Relaxed structures from a DFT study of Sc on Ti's site at the prismatic ⟨a⟩ edge dislocation in Ti (P63/mmc)

They can include metastable forms and reference structures, such as a clean host or a free molecule. Learned potentials proposed many of the starting structures, and made any amorphous part.

The defect in the dipole's cell (ScTi647), relaxed in PBEsol with the first 418 atoms held:
648
Lattice="39.0903 0 0 1.3669 30.2865 0 0 0 9.1859" pbc="T T T"
Ti 23.411 1.481 0.001
Ti 35.373 1.464 0.001
Ti 38.375 1.549 0.001
Ti 20.424 1.571 0.001
Ti 2.349 1.72 0.001
Ti 17.387 1.731 0.001
Ti 5.351 1.794 0.001
Ti 8.366 1.8 0.001
Ti 11.387 1.804 0.001
Ti 14.396 1.802 0.001
Ti 24.913 3.932 0.001
Ti 27.893 3.876 0.001
Ti 30.874 3.868 0.001
Ti 33.861 3.909 0.001
Ti 21.937 4.013 0.001
Ti 36.849 3.979 0.001
Ti 0.764 4.079 0.001
Ti 18.945 4.115 0.001
Ti 3.854 4.269 0.001
Ti 6.862 4.295 0.001
Ti 9.87 4.295 0.001
Ti 12.877 4.305 0.001
Ti 15.878 4.289 0.001
Ti 26.432 6.398 0.001
Ti 29.382 6.362 0.001
Ti 32.337 6.375 0.001
Ti 35.302 6.436 0.001
Ti 23.477 6.478 0.001
Ti 38.282 6.525 0.001
Ti 2.228 6.642 0.002
Ti 20.506 6.574 0.001
Ti 17.483 6.685 0.001
Ti 5.391 6.898 0.001
Ti 8.375 6.884 0.002
Ti 11.351 6.891 0.001
Ti 14.333 6.92 0.001
Ti 27.943 8.894 0.002
Ti 30.827 8.877 0.002
Ti 33.71 8.913 0.002
Ti 25.071 8.961 0.001
Ti 36.578 9 0.001
Ti 22.211 9.059 0.001
Ti 39.423 9.109 0.001
Ti 19.377 9.171 0.001
Ti 3.113 9.296 0.001
Ti 16.602 9.344 0.001
Ti 5.839 9.607 0.001
Ti 8.523 9.632 0
Ti 11.192 9.638 0.001
Ti 13.875 9.627 0
Ti 23.729 11.575 0.001
Ti 37.869 11.627 0.001
Ti 20.923 11.703 0.001
Ti 1.561 11.802 0.001
Ti 18.141 11.864 0.001
Ti 4.327 12.024 0.001
Ti 15.372 12.058 0
Ti 7.117 12.158 0
Ti 9.85 12.176 0
Ti 12.583 12.172 0
Ti 19.621 14.385 0.001
Ti 2.85 14.49 0
Ti 16.836 14.532 0
Ti 5.649 14.619 0
Ti 14.035 14.642 0
Ti 8.451 14.713 0
Ti 11.234 14.721 0
Ti 18.288 17.035 0.001
Ti 4.19 17.102 0
Ti 15.478 17.134 0
Ti 7.008 17.199 0
Ti 12.66 17.216 0
Ti 9.834 17.254 0
Ti 16.933 19.626 0.001
Ti 5.546 19.679 0
Ti 8.393 19.742 0
Ti 14.098 19.705 0
Ti 11.25 19.751 0
Ti 4.048 22.139 0
Ti 18.423 22.095 0.001
Ti 6.919 22.209 0
Ti 9.806 22.24 0
Ti 12.693 22.23 0
Ti 15.567 22.177 0
Ti 17.145 24.63 0.001
Ti 5.343 24.656 0.001
Ti 8.299 24.703 0.001
Ti 11.252 24.716 0.001
Ti 14.201 24.69 0
Ti 3.774 27.076 0.001
Ti 6.763 27.138 0.001
Ti 15.732 27.129 0.001
Ti 18.709 27.059 0.001
Ti 9.754 27.17 0.001
Ti 12.748 27.167 0.001
Ti 2.236 29.48 0.001
Ti 20.234 29.476 0.001
Ti 5.241 29.573 0.001
Ti 8.236 29.614 0.001
Ti 11.249 29.623 0.001
Ti 14.257 29.614 0.001
Ti 17.243 29.571 0.001
Ti 21.884 0.766 2.297
Ti 36.899 0.769 2.298
Ti 0.867 0.935 2.298
Ti 18.854 0.921 2.297
Ti 3.864 1.004 2.298
Ti 6.856 1.041 2.298
Ti 9.875 1.048 2.298
Ti 12.889 1.037 2.298
Ti 15.872 0.995 2.297
Ti 26.385 3.129 2.298
Ti 29.379 3.104 2.298
Ti 32.376 3.125 2.298
Ti 23.403 3.187 2.298
Ti 35.368 3.178 2.298
Ti 20.412 3.292 2.297
Ti 38.373 3.281 2.298
Ti 2.346 3.454 2.298
Ti 5.339 3.489 2.298
Ti 8.357 3.471 2.298
Ti 11.383 3.473 2.298
Ti 14.395 3.491 2.297
Ti 17.376 3.454 2.297
Ti 24.949 5.619 2.298
Ti 27.9 5.572 2.298
Ti 30.854 5.567 2.298
Ti 33.814 5.604 2.298
Ti 22 5.694 2.297
Ti 36.776 5.669 2.298
Ti 0.678 5.772 2.298
Ti 19.022 5.796 2.297
Ti 3.771 5.925 2.298
Ti 6.843 5.861 2.298
Ti 9.865 5.852 2.298
Ti 12.887 5.869 2.298
Ti 15.95 5.94 2.297
Ti 29.377 8.042 2.298
Ti 23.627 8.146 2.298
Ti 26.494 8.072 2.298
Ti 32.266 8.056 2.298
Ti 35.148 8.111 2.298
Ti 20.787 8.239 2.297
Ti 38.002 8.199 2.298
Ti 1.756 8.311 2.298
Ti 7.156 8.42 2.299
Ti 9.861 8.409 2.297
Ti 12.566 8.43 2.298
Ti 17.958 8.35 2.297
Ti 4.507 8.522 2.297
Ti 15.214 8.545 2.297
Ti 25.107 10.613 2.298
Ti 22.278 10.708 2.297
Ti 36.501 10.655 2.298
Ti 19.467 10.822 2.297
Ti 39.325 10.765 2.298
Ti 3.027 10.933 2.298
Ti 8.491 11.031 2.296
Ti 11.216 11.036 2.297
Ti 16.682 10.976 2.297
Ti 5.783 11.106 2.297
Ti 13.925 11.126 2.296
Ti 20.94 13.322 2.297
Ti 1.539 13.408 2.297
Ti 18.159 13.468 2.297
Ti 4.312 13.583 2.297
Ti 15.382 13.616 2.296
Ti 7.101 13.678 2.296
Ti 9.845 13.676 2.296
Ti 12.59 13.691 2.296
Ti 19.62 15.993 2.297
Ti 2.842 16.089 2.297
Ti 16.836 16.133 2.297
Ti 5.642 16.208 2.297
Ti 14.029 16.231 2.296
Ti 8.444 16.283 2.297
Ti 11.225 16.29 2.296
Ti 4.16 18.729 2.297
Ti 18.306 18.656 2.297
Ti 6.988 18.82 2.297
Ti 12.653 18.835 2.297
Ti 15.484 18.76 2.297
Ti 9.82 18.866 2.297
Ti 5.482 21.335 2.297
Ti 16.987 21.277 2.297
Ti 8.358 21.395 2.297
Ti 11.242 21.402 2.297
Ti 14.12 21.357 2.297
Ti 3.851 23.811 2.297
Ti 15.668 23.847 2.297
Ti 18.626 23.76 2.297
Ti 6.816 23.886 2.297
Ti 9.772 23.919 2.297
Ti 12.721 23.905 2.297
Ti 20.179 26.227 2.297
Ti 2.291 26.268 2.297
Ti 5.279 26.346 2.297
Ti 17.201 26.312 2.297
Ti 8.265 26.399 2.297
Ti 11.247 26.414 2.297
Ti 14.226 26.38 2.297
Ti 21.695 28.668 2.297
Ti 39.85 28.698 2.297
Ti 3.764 28.789 2.297
Ti 6.75 28.849 2.297
Ti 15.731 28.833 2.297
Ti 18.706 28.764 2.297
Ti 9.744 28.885 2.297
Ti 12.745 28.879 2.297
Ti 23.411 1.481 4.594
Ti 35.373 1.464 4.594
Ti 38.375 1.549 4.594
Ti 20.424 1.571 4.594
Ti 2.349 1.72 4.594
Ti 17.387 1.73 4.594
Ti 5.351 1.794 4.594
Ti 8.366 1.8 4.594
Ti 11.387 1.803 4.594
Ti 14.396 1.802 4.594
Ti 24.913 3.932 4.594
Ti 27.893 3.875 4.594
Ti 30.874 3.868 4.594
Ti 33.861 3.909 4.594
Ti 21.937 4.013 4.594
Ti 36.849 3.979 4.594
Ti 0.764 4.079 4.594
Ti 18.945 4.115 4.594
Ti 3.854 4.269 4.594
Ti 6.862 4.295 4.594
Ti 9.87 4.295 4.594
Ti 12.877 4.305 4.594
Ti 15.878 4.289 4.594
Ti 26.432 6.398 4.594
Ti 29.382 6.362 4.594
Ti 32.337 6.375 4.594
Ti 35.302 6.436 4.594
Ti 23.477 6.478 4.594
Ti 38.282 6.525 4.594
Ti 2.228 6.642 4.595
Ti 20.506 6.574 4.594
Ti 17.483 6.685 4.594
Ti 5.39 6.898 4.594
Ti 8.375 6.884 4.595
Ti 11.351 6.89 4.594
Ti 14.332 6.92 4.594
Ti 27.943 8.894 4.594
Ti 30.827 8.877 4.595
Ti 33.71 8.913 4.595
Ti 25.071 8.961 4.594
Ti 36.578 9 4.594
Ti 22.211 9.059 4.594
Ti 39.423 9.109 4.594
Ti 19.377 9.171 4.594
Ti 3.113 9.296 4.594
Ti 16.602 9.344 4.594
Ti 5.839 9.607 4.594
Ti 8.523 9.632 4.593
Ti 11.192 9.638 4.594
Ti 13.875 9.628 4.593
Ti 23.729 11.575 4.594
Ti 37.869 11.626 4.594
Ti 20.923 11.703 4.594
Ti 1.561 11.802 4.594
Ti 18.142 11.864 4.594
Ti 4.327 12.024 4.593
Ti 15.372 12.058 4.593
Ti 7.117 12.158 4.593
Ti 9.85 12.176 4.593
Ti 12.583 12.172 4.593
Ti 19.621 14.385 4.594
Ti 2.85 14.49 4.593
Ti 16.836 14.532 4.593
Ti 5.649 14.619 4.593
Ti 14.035 14.642 4.593
Ti 8.451 14.714 4.593
Ti 11.234 14.721 4.593
Ti 18.288 17.035 4.594
Ti 4.19 17.102 4.593
Ti 15.478 17.134 4.593
Ti 7.008 17.199 4.593
Ti 12.66 17.216 4.593
Ti 9.834 17.254 4.593
Ti 16.933 19.626 4.593
Ti 5.546 19.679 4.593
Ti 8.393 19.742 4.593
Ti 14.098 19.705 4.593
Ti 11.25 19.751 4.593
Ti 4.048 22.139 4.593
Ti 18.423 22.095 4.593
Ti 6.919 22.209 4.593
Ti 9.806 22.24 4.593
Ti 12.693 22.23 4.593
Ti 15.567 22.177 4.593
Ti 17.145 24.63 4.593
Ti 5.343 24.656 4.594
Ti 8.299 24.703 4.593
Ti 11.252 24.716 4.593
Ti 14.201 24.69 4.593
Ti 3.774 27.076 4.594
Ti 6.763 27.138 4.594
Ti 15.732 27.129 4.594
Ti 18.709 27.059 4.594
Ti 9.754 27.17 4.594
Ti 12.748 27.167 4.594
Ti 2.236 29.48 4.594
Ti 20.234 29.476 4.594
Ti 5.241 29.573 4.594
Ti 8.236 29.614 4.594
Ti 11.249 29.623 4.594
Ti 14.257 29.615 4.594
Ti 17.243 29.571 4.594
Ti 21.884 0.766 6.89
Ti 36.899 0.769 6.89
Ti 0.867 0.935 6.891
Ti 18.854 0.92 6.89
Ti 3.864 1.004 6.89
Ti 6.856 1.041 6.891
Ti 9.875 1.048 6.891
Ti 12.889 1.037 6.89
Ti 15.872 0.995 6.89
Ti 26.385 3.129 6.891
Ti 29.379 3.104 6.891
Ti 32.376 3.125 6.891
Ti 23.403 3.187 6.89
Ti 35.368 3.178 6.891
Ti 20.412 3.292 6.89
Ti 38.373 3.281 6.891
Ti 2.346 3.454 6.891
Ti 5.339 3.489 6.891
Ti 8.357 3.471 6.891
Ti 11.383 3.473 6.891
Ti 14.395 3.491 6.89
Ti 17.376 3.454 6.89
Ti 24.949 5.619 6.891
Ti 27.901 5.572 6.891
Ti 30.854 5.567 6.891
Ti 33.814 5.604 6.891
Ti 22 5.694 6.89
Ti 36.776 5.669 6.891
Ti 0.678 5.773 6.891
Ti 19.022 5.796 6.89
Ti 3.771 5.925 6.891
Ti 6.843 5.861 6.89
Ti 9.865 5.852 6.891
Ti 12.887 5.869 6.891
Ti 15.95 5.94 6.89
Ti 29.377 8.042 6.891
Ti 23.627 8.146 6.891
Ti 26.494 8.072 6.891
Ti 32.266 8.056 6.891
Ti 35.148 8.111 6.891
Ti 20.787 8.239 6.89
Ti 38.002 8.199 6.891
Ti 1.756 8.311 6.891
Ti 7.156 8.42 6.893
Ti 9.861 8.409 6.89
Ti 12.566 8.43 6.89
Ti 17.958 8.35 6.89
Ti 4.507 8.522 6.89
Ti 15.214 8.545 6.89
Ti 25.107 10.613 6.891
Ti 22.278 10.708 6.89
Ti 36.501 10.655 6.891
Ti 19.467 10.822 6.89
Ti 39.325 10.765 6.891
Ti 3.027 10.933 6.891
Ti 8.491 11.031 6.889
Ti 11.216 11.037 6.89
Ti 16.682 10.977 6.89
Ti 5.783 11.106 6.89
Ti 13.925 11.126 6.889
Ti 20.94 13.322 6.89
Ti 1.539 13.408 6.89
Ti 18.159 13.468 6.89
Ti 4.312 13.583 6.89
Ti 15.382 13.616 6.889
Ti 7.101 13.678 6.889
Ti 9.845 13.676 6.89
Ti 12.59 13.691 6.889
Ti 19.62 15.993 6.89
Ti 2.842 16.089 6.89
Ti 16.835 16.133 6.89
Ti 5.642 16.209 6.89
Ti 14.029 16.231 6.89
Ti 8.444 16.283 6.89
Ti 11.226 16.29 6.89
Ti 4.16 18.729 6.89
Ti 18.306 18.656 6.89
Ti 6.988 18.82 6.89
Ti 12.653 18.835 6.89
Ti 15.484 18.76 6.89
Ti 9.82 18.866 6.89
Ti 5.482 21.335 6.89
Ti 16.987 21.277 6.89
Ti 8.358 21.395 6.89
Ti 11.242 21.402 6.89
Ti 14.12 21.357 6.89
Ti 3.851 23.811 6.89
Ti 15.668 23.847 6.89
Ti 18.626 23.76 6.89
Ti 6.816 23.886 6.89
Ti 9.772 23.919 6.89
Ti 12.721 23.905 6.89
Ti 20.179 26.227 6.89
Ti 2.291 26.268 6.89
Ti 5.279 26.346 6.89
Ti 17.201 26.312 6.89
Ti 8.265 26.399 6.89
Ti 11.247 26.414 6.89
Ti 14.226 26.38 6.89
Ti 21.695 28.668 6.89
Ti 39.85 28.698 6.89
Ti 3.764 28.789 6.89
Ti 6.75 28.849 6.89
Ti 15.731 28.832 6.89
Ti 18.706 28.764 6.89
Ti 9.744 28.885 6.89
Ti 12.745 28.879 6.89
Ti 26.391 1.419 0
Ti 29.386 1.385 0.003
Ti 32.385 1.41 0
Ti 29.386 11.419 0.002
Ti 32.224 11.429 0.002
Ti 26.555 11.477 0.001
Ti 35.055 11.506 0.001
Ti 27.991 14.009 0.002
Ti 30.789 13.97 0.002
Ti 33.588 14.027 0.001
Ti 25.188 14.098 0.001
Ti 36.387 14.139 0.001
Ti 22.401 14.23 0.001
Ti 39.162 14.312 0
Ti 26.627 16.621 0
Ti 29.403 16.564 0.001
Ti 32.149 16.568 0.001
Ti 23.858 16.756 0
Ti 37.693 16.819 0
Ti 21.081 16.903 0.001
Ti 1.383 16.985 0.001
Ti 25.326 19.263 0.004
Ti 36.211 19.308 0.006
Ti 22.556 19.405 0.001
Ti 19.756 19.526 0
Ti 38.989 19.469 0
Ti 2.712 19.585 0
Ti 34.754 21.749 0.003
Ti 37.48 21.936 -0.001
Ti 1.211 22.045 0.001
Ti 21.246 21.999 0.001
Ti 26.197 24.349 0.004
Ti 35.35 24.351 0.004
Ti 23.084 24.456 0
Ti 2.382 24.583 0
Ti 20.097 24.551 0
Ti 24.733 26.795 0.001
Ti 30.762 26.796 0.008
Ti 36.799 26.796 0.001
Ti 21.701 26.948 0.001
Ti 39.86 26.968 0.001
Ti 29.243 29.225 0.001
Ti 32.272 29.223 0.001
Ti 23.261 29.323 0.001
Ti 26.241 29.264 0.001
Ti 35.279 29.26 0.001
Ti 38.272 29.315 0
Ti 24.874 0.689 2.297
Ti 27.871 0.658 2.298
Ti 30.896 0.658 2.298
Ti 33.898 0.691 2.297
Ti 27.949 10.547 2.298
Ti 30.805 10.533 2.298
Ti 33.66 10.57 2.298
Ti 29.373 13.039 2.298
Ti 26.55 13.1 2.298
Ti 32.21 13.051 2.298
Ti 35.034 13.131 2.298
Ti 23.737 13.196 2.297
Ti 37.846 13.245 2.298
Ti 30.781 15.544 2.297
Ti 27.976 15.59 2.297
Ti 33.589 15.612 2.297
Ti 25.18 15.689 2.297
Ti 36.385 15.731 2.297
Ti 22.396 15.832 2.297
Ti 39.162 15.908 2.297
Ti 29.393 18.08 2.296
Ti 32.152 18.087 2.297
Ti 26.631 18.156 2.297
Ti 34.92 18.187 2.296
Ti 23.867 18.339 2.297
Ti 37.679 18.408 2.297
Ti 21.099 18.515 2.297
Ti 1.356 18.6 2.297
Ti 28.046 20.603 2.299
Ti 33.485 20.613 2.295
Sc 30.764 20.71 2.294
Ti 25.379 20.865 2.296
Ti 36.148 20.931 2.298
Ti 22.642 21.046 2.296
Ti 38.892 21.116 2.297
Ti 2.626 21.237 2.297
Ti 19.834 21.172 2.297
Ti 27.802 23.343 2.296
Ti 33.73 23.351 2.296
Ti 30.767 23.519 2.295
Ti 24.646 23.554 2.297
Ti 36.915 23.608 2.297
Ti 21.61 23.662 2.297
Ti 39.954 23.716 2.297
Ti 26.245 25.979 2.297
Ti 29.227 25.995 2.297
Ti 32.295 25.999 2.296
Ti 35.28 25.993 2.297
Ti 23.175 26.123 2.297
Ti 38.376 26.166 2.297
Ti 24.731 28.518 2.297
Ti 27.725 28.477 2.297
Ti 30.755 28.487 2.297
Ti 33.788 28.482 2.297
Ti 36.788 28.531 2.297
Ti 26.39 1.419 4.595
Ti 29.387 1.385 4.593
Ti 32.385 1.41 4.595
Ti 29.386 11.419 4.594
Ti 32.224 11.429 4.594
Ti 26.554 11.477 4.594
Ti 35.055 11.506 4.594
Ti 27.991 14.009 4.594
Ti 30.789 13.971 4.593
Ti 33.588 14.028 4.593
Ti 25.188 14.098 4.594
Ti 36.387 14.138 4.593
Ti 22.401 14.23 4.594
Ti 39.161 14.312 4.594
Ti 26.627 16.621 4.595
Ti 29.404 16.564 4.593
Ti 32.149 16.568 4.593
Ti 34.929 16.649 4.594
Ti 23.858 16.756 4.594
Ti 37.693 16.819 4.594
Ti 21.081 16.903 4.593
Ti 1.383 16.985 4.593
Ti 28.061 19.147 4.6
Ti 30.768 19.182 4.617
Ti 33.472 19.15 4.598
Ti 25.325 19.262 4.589
Ti 36.211 19.308 4.589
Ti 22.556 19.405 4.593
Ti 19.756 19.526 4.594
Ti 38.988 19.469 4.593
Ti 2.712 19.585 4.594
Ti 26.762 21.744 4.588
Ti 34.754 21.75 4.596
Ti 24.047 21.887 4.595
Ti 37.48 21.936 4.596
Ti 1.211 22.045 4.593
Ti 21.246 21.999 4.593
Ti 26.197 24.349 4.59
Ti 29.238 24.427 4.594
Ti 32.298 24.43 4.595
Ti 35.348 24.351 4.589
Ti 23.084 24.456 4.594
Ti 38.477 24.485 4.595
Ti 2.382 24.583 4.594
Ti 20.097 24.551 4.594
Ti 24.734 26.795 4.593
Ti 27.721 26.795 4.599
Ti 30.762 26.796 4.586
Ti 33.806 26.794 4.599
Ti 36.799 26.795 4.593
Ti 21.701 26.948 4.593
Ti 39.86 26.968 4.593
Ti 29.243 29.225 4.594
Ti 32.272 29.223 4.594
Ti 23.261 29.323 4.594
Ti 26.242 29.264 4.593
Ti 35.279 29.26 4.593
Ti 38.272 29.315 4.594
Ti 29.396 21.866 4.68
Ti 32.124 21.871 4.679
Ti 24.874 0.688 6.89
Ti 27.876 0.658 6.891
Ti 30.891 0.658 6.891
Ti 33.898 0.69 6.891
Ti 27.949 10.546 6.891
Ti 30.805 10.533 6.891
Ti 33.66 10.57 6.891
Ti 29.374 13.037 6.891
Ti 32.209 13.05 6.891
Ti 26.55 13.099 6.891
Ti 35.034 13.131 6.891
Ti 23.737 13.195 6.89
Ti 37.846 13.245 6.89
Ti 30.781 15.537 6.89
Ti 27.978 15.587 6.89
Ti 33.585 15.609 6.89
Ti 25.179 15.688 6.89
Ti 36.386 15.729 6.89
Ti 22.395 15.833 6.89
Ti 39.163 15.91 6.89
Ti 29.398 18.071 6.889
Ti 32.146 18.077 6.888
Ti 26.628 18.157 6.89
Ti 34.922 18.191 6.889
Ti 23.87 18.34 6.89
Ti 37.675 18.409 6.89
Ti 21.1 18.514 6.89
Ti 1.355 18.598 6.89
Ti 28.081 20.612 6.89
Ti 30.763 20.639 6.89
Ti 33.445 20.624 6.888
Ti 25.385 20.85 6.889
Ti 36.144 20.91 6.891
Ti 22.641 21.045 6.889
Ti 38.893 21.117 6.89
Ti 2.625 21.238 6.89
Ti 19.834 21.173 6.89
Ti 27.777 23.35 6.889
Ti 30.767 23.397 6.89
Ti 33.756 23.36 6.89
Ti 24.65 23.551 6.89
Ti 36.908 23.602 6.889
Ti 21.61 23.661 6.89
Ti 39.954 23.714 6.89
Ti 26.241 25.976 6.89
Ti 29.25 25.996 6.889
Ti 32.271 26.001 6.889
Ti 35.285 25.989 6.89
Ti 23.174 26.125 6.89
Ti 38.377 26.168 6.89
Ti 24.734 28.517 6.89
Ti 27.726 28.481 6.89
Ti 30.755 28.476 6.89
Ti 33.787 28.486 6.89
Ti 36.786 28.53 6.89
Ti 29.396 21.866 9.1
Ti 32.126 21.871 9.102
Ti 34.929 16.648 9.185
Ti 28.062 19.148 9.182
Ti 30.769 19.175 9.162
Ti 33.472 19.15 9.18
Ti 26.762 21.745 9.184
Ti 24.047 21.888 9.184
Ti 29.235 24.427 9.183
Ti 32.299 24.431 9.184
Ti 38.477 24.485 9.185
Ti 27.721 26.795 9.181
Ti 33.806 26.794 9.18
